Relaxed structures from a DFT study of CH4 adsorbed on bare RuAl(110)

They can include metastable forms and reference structures, such as a clean host or a free molecule. Learned potentials proposed many of the starting structures, and made any amorphous part.

A slab (Al32CH4Ru32), relaxed in r2SCAN+rVV10 with the first 32 atoms held:
69
Lattice="11.9071 0 0 -5.9535 8.4196 0 0 0 23" pbc="T T F"
Al 1.488 0 5
Al 4.465 0 5
Al 7.442 0 5
Al 10.419 0 5
Ru 0 2.105 5
Ru 2.977 2.105 5
Ru 5.954 2.105 5
Ru 8.93 2.105 5
Al -1.488 4.21 5
Al 1.488 4.21 5
Al 4.465 4.21 5
Al 7.442 4.21 5
Ru -2.977 6.315 5
Ru 0 6.315 5
Ru 2.977 6.315 5
Ru 5.954 6.315 5
Ru 0 0 7.105
Ru 2.977 0 7.105
Ru 5.954 0 7.105
Ru 8.93 0 7.105
Al -1.488 2.105 7.105
Al 1.488 2.105 7.105
Al 4.465 2.105 7.105
Al 7.442 2.105 7.105
Ru -2.977 4.21 7.105
Ru 0 4.21 7.105
Ru 2.977 4.21 7.105
Ru 5.954 4.21 7.105
Al -4.465 6.315 7.105
Al -1.488 6.315 7.105
Al 1.488 6.315 7.105
Al 4.465 6.315 7.105
Al 1.485 0 9.188
Al 4.469 -0.001 9.188
Ru -0.002 2.108 9.19
Ru 2.977 2.103 9.194
Ru 5.956 2.108 9.191
Ru 8.93 2.101 9.192
Al -1.494 4.208 9.187
Al 1.5 4.208 9.205
Al 4.453 4.209 9.204
Al 7.448 4.208 9.187
Ru -2.977 6.315 9.191
Ru -0.002 6.308 9.191
Ru 2.976 6.313 9.194
Ru 5.956 6.309 9.19
Al 1.484 8.417 9.188
Al 4.469 8.417 9.188
Al 1.485 2.103 11.274
Al 4.468 2.103 11.278
Al 7.445 2.097 11.289
Al 10.416 2.098 11.287
Ru -0.019 4.208 11.275
Ru 5.971 4.207 11.273
Ru 8.93 4.207 11.293
Al -4.463 6.316 11.287
Al -1.491 6.317 11.288
Al 1.485 6.314 11.278
Al 4.469 6.312 11.274
Ru -5.953 8.417 11.291
Ru -2.977 8.418 11.28
Ru -0.001 8.418 11.29
Ru 2.978 8.417 11.28
Ru 2.974 4.209 11.351
H 2.499 4.168 13.415
H 4.183 4.341 14.092
C 3.138 4.157 14.327
H 3.022 3.18 14.79
H 2.756 4.945 14.974

A slab (Al32CH4Ru32), relaxed in r2SCAN+rVV10 with the first 32 atoms held:
69
Lattice="11.9071 0 0 -5.9535 8.4196 0 0 0 23" pbc="T T F"
Al 1.488 0 5
Al 4.465 0 5
Al 7.442 0 5
Al 10.419 0 5
Ru 0 2.105 5
Ru 2.977 2.105 5
Ru 5.954 2.105 5
Ru 8.93 2.105 5
Al -1.488 4.21 5
Al 1.488 4.21 5
Al 4.465 4.21 5
Al 7.442 4.21 5
Ru -2.977 6.315 5
Ru 0 6.315 5
Ru 2.977 6.315 5
Ru 5.954 6.315 5
Ru 0 0 7.105
Ru 2.977 0 7.105
Ru 5.954 0 7.105
Ru 8.93 0 7.105
Al -1.488 2.105 7.105
Al 1.488 2.105 7.105
Al 4.465 2.105 7.105
Al 7.442 2.105 7.105
Ru -2.977 4.21 7.105
Ru 0 4.21 7.105
Ru 2.977 4.21 7.105
Ru 5.954 4.21 7.105
Al -4.465 6.315 7.105
Al -1.488 6.315 7.105
Al 1.488 6.315 7.105
Al 4.465 6.315 7.105
Al 1.495 0 9.187
Al 4.459 0 9.188
Al 7.454 -0.001 9.206
Al 10.406 0.001 9.204
Ru 0.002 2.101 9.19
Ru 2.977 2.107 9.191
Ru 5.952 2.1 9.191
Ru 8.93 2.105 9.194
Al -1.484 4.209 9.188
Al 1.484 4.211 9.188
Al 4.47 4.211 9.188
Al 7.438 4.209 9.188
Ru -2.977 6.312 9.192
Ru -0.002 6.319 9.19
Ru 2.977 6.315 9.194
Ru 5.956 6.32 9.191
Ru 0.018 -0.001 11.272
Ru 2.977 0 11.294
Ru 5.935 0.001 11.275
Al -1.485 2.104 11.274
Al 1.491 2.109 11.288
Al 4.462 2.11 11.288
Al 7.439 2.106 11.277
Ru -2.975 4.21 11.28
Ru 0 4.21 11.292
Ru 2.976 4.21 11.28
Ru 5.954 4.21 11.29
Al -4.462 6.309 11.289
Al -1.491 6.31 11.287
Al 1.485 6.315 11.275
Al 4.468 6.314 11.277
Ru 8.928 0 11.354
H 8.432 0.007 13.414
H 4.198 8.414 14.033
C 9.1 0.013 14.306
H 8.873 0.921 14.86
H 2.897 7.546 14.886

A slab (Al32CH4Ru32), relaxed in r2SCAN+rVV10 with the first 32 atoms held:
69
Lattice="11.9071 0 0 -5.9535 8.4196 0 0 0 23" pbc="T T F"
Al 1.488 0 5
Al 4.465 0 5
Al 7.442 0 5
Al 10.419 0 5
Ru 0 2.105 5
Ru 2.977 2.105 5
Ru 5.954 2.105 5
Ru 8.93 2.105 5
Al -1.488 4.21 5
Al 1.488 4.21 5
Al 4.465 4.21 5
Al 7.442 4.21 5
Ru -2.977 6.315 5
Ru 0 6.315 5
Ru 2.977 6.315 5
Ru 5.954 6.315 5
Ru 0 0 7.105
Ru 2.977 0 7.105
Ru 5.954 0 7.105
Ru 8.93 0 7.105
Al -1.488 2.105 7.105
Al 1.488 2.105 7.105
Al 4.465 2.105 7.105
Al 7.442 2.105 7.105
Ru -2.977 4.21 7.105
Ru 0 4.21 7.105
Ru 2.977 4.21 7.105
Ru 5.954 4.21 7.105
Al -4.465 6.315 7.105
Al -1.488 6.315 7.105
Al 1.488 6.315 7.105
Al 4.465 6.315 7.105
Al 1.484 0.002 9.188
Al 4.469 0.001 9.188
Al 7.438 -0.001 9.188
Ru -0.002 2.11 9.19
Ru 2.977 2.105 9.194
Ru 5.956 2.11 9.191
Ru 8.93 2.103 9.192
Al -1.494 4.21 9.188
Al 1.5 4.21 9.206
Al 4.453 4.211 9.204
Al 7.448 4.21 9.188
Ru -2.977 6.317 9.192
Ru -0.002 6.31 9.191
Ru 2.976 6.315 9.194
Ru 5.956 6.311 9.19
Al 4.469 8.419 9.188
Ru 0 0.001 11.292
Ru 2.976 0.001 11.28
Ru 5.954 0.001 11.29
Ru 8.932 0 11.28
Al 1.485 2.106 11.274
Al 4.468 2.105 11.277
Al 7.445 2.1 11.289
Al 10.416 2.101 11.287
Ru -2.977 4.21 11.294
Ru -0.019 4.211 11.275
Ru 5.971 4.209 11.273
Al -4.463 6.319 11.288
Al -1.491 6.321 11.288
Al 1.485 6.316 11.277
Al 4.469 6.315 11.274
Ru 2.974 4.211 11.354
H 2.476 4.196 13.412
H 4.192 4.246 14.037
C 3.14 4.211 14.307
H 2.928 3.303 14.867
H 2.87 5.097 14.879

A slab (Al32CH4Ru32), relaxed in rev-vdW-DF2 with the first 32 atoms held:
69
Lattice="11.9714 0 0 -5.9857 8.465 0 0 0 23.1242" pbc="T T F"
Al 1.496 0 5.027
Al 4.489 0 5.027
Al 7.482 0 5.027
Al 10.475 0 5.027
Ru 0 2.116 5.027
Ru 2.993 2.116 5.027
Ru 5.986 2.116 5.027
Ru 8.978 2.116 5.027
Al -1.496 4.233 5.027
Al 1.496 4.233 5.027
Al 4.489 4.233 5.027
Al 7.482 4.233 5.027
Ru -2.993 6.349 5.027
Ru 0 6.349 5.027
Ru 2.993 6.349 5.027
Ru 5.986 6.349 5.027
Ru 0 0 7.143
Ru 2.993 0 7.143
Ru 5.986 0 7.143
Ru 8.978 0 7.143
Al -1.496 2.116 7.143
Al 1.496 2.116 7.143
Al 4.489 2.116 7.143
Al 7.482 2.116 7.143
Ru -2.993 4.233 7.143
Ru 0 4.233 7.143
Ru 2.993 4.233 7.143
Ru 5.986 4.233 7.143
Al -4.489 6.349 7.143
Al -1.496 6.349 7.143
Al 1.496 6.349 7.143
Al 4.489 6.349 7.143
Ru 0.002 2.111 9.239
Ru 2.993 2.116 9.241
Ru 5.984 2.111 9.24
Ru 8.978 2.115 9.242
Al -1.493 4.23 9.231
Al 1.493 4.232 9.231
Al 4.493 4.231 9.231
Al 7.479 4.23 9.231
Ru -2.993 6.346 9.241
Ru 2.993 6.347 9.242
Ru -0.002 6.351 9.24
Ru 5.987 6.351 9.24
Al -4.485 8.464 9.23
Al -1.501 8.463 9.23
Al 1.506 8.463 9.245
Al 4.479 8.464 9.244
Ru -2.992 4.23 11.324
Ru 0 4.23 11.333
Ru 2.993 4.23 11.324
Ru 5.986 4.23 11.331
Ru -5.971 8.463 11.319
Ru -2.993 8.463 11.332
Ru -0.015 8.462 11.321
Al -1.494 2.114 11.358
Al 1.498 2.118 11.371
Al 4.488 2.117 11.371
Al 7.479 2.115 11.36
Al -1.498 6.343 11.37
Al 1.494 6.345 11.358
Al 4.492 6.346 11.36
Al 7.484 6.342 11.371
Ru 2.991 8.463 11.379
H 2.636 8.457 13.517
H 10.245 0.026 14.345
C 9.161 -0.001 14.498
H 8.83 0.892 15.042
H 2.888 7.551 15.033

A slab (Al32CH4Ru32), relaxed in vdW-DF2 with the first 32 atoms held:
69
Lattice="12.2309 0 0 -6.1155 8.6486 0 0 0 23.6256" pbc="T T F"
Al 1.528 0 5.136
Al 4.586 0 5.136
Al 7.644 0 5.136
Al 10.702 0 5.136
Ru 0 2.162 5.136
Ru 3.058 2.162 5.136
Ru 6.116 2.162 5.136
Ru 9.173 2.162 5.136
Al -1.529 4.324 5.136
Al 1.529 4.324 5.136
Al 4.586 4.324 5.136
Al 7.644 4.324 5.136
Ru -3.058 6.487 5.136
Ru 0 6.487 5.136
Ru 3.058 6.487 5.136
Ru 6.116 6.487 5.136
Ru 0 0 7.298
Ru 3.058 0 7.298
Ru 6.116 0 7.298
Ru 9.173 0 7.298
Al -1.528 2.162 7.298
Al 1.529 2.162 7.298
Al 4.586 2.162 7.298
Al 7.644 2.162 7.298
Ru -3.058 4.324 7.298
Ru 0 4.324 7.298
Ru 3.058 4.324 7.298
Ru 6.116 4.324 7.298
Al -4.586 6.487 7.298
Al -1.528 6.487 7.298
Al 1.529 6.487 7.298
Al 4.586 6.487 7.298
Al 1.531 0 9.43
Al 4.585 0 9.43
Al 7.649 0 9.437
Al 10.697 0 9.436
Ru 0.001 2.161 9.437
Ru 3.058 2.163 9.438
Ru 6.115 2.16 9.438
Ru 9.173 2.162 9.439
Al -1.527 4.324 9.431
Al 1.528 4.325 9.431
Al 4.588 4.324 9.431
Al 7.643 4.324 9.431
Ru -3.058 6.486 9.438
Ru -0.001 6.488 9.438
Ru 3.058 6.487 9.439
Ru 6.116 6.488 9.437
Ru 0.005 0 11.575
Ru 3.058 0 11.581
Ru 6.109 0 11.576
Ru 9.174 0 11.599
Al -1.527 2.165 11.605
Al 1.529 2.163 11.612
Al 4.586 2.164 11.613
Al 7.643 2.163 11.607
Ru -3.058 4.325 11.578
Ru 0.001 4.325 11.582
Ru 3.057 4.324 11.578
Ru 6.116 4.324 11.581
Al -4.586 6.486 11.613
Al -1.529 6.485 11.612
Al 1.528 6.486 11.606
Al 4.589 6.484 11.605
H 2.937 8.647 14.191
C 9.425 0.005 15.222
H 4.399 8.629 15.211
H 9.079 0.911 15.717
H 2.925 7.775 15.741
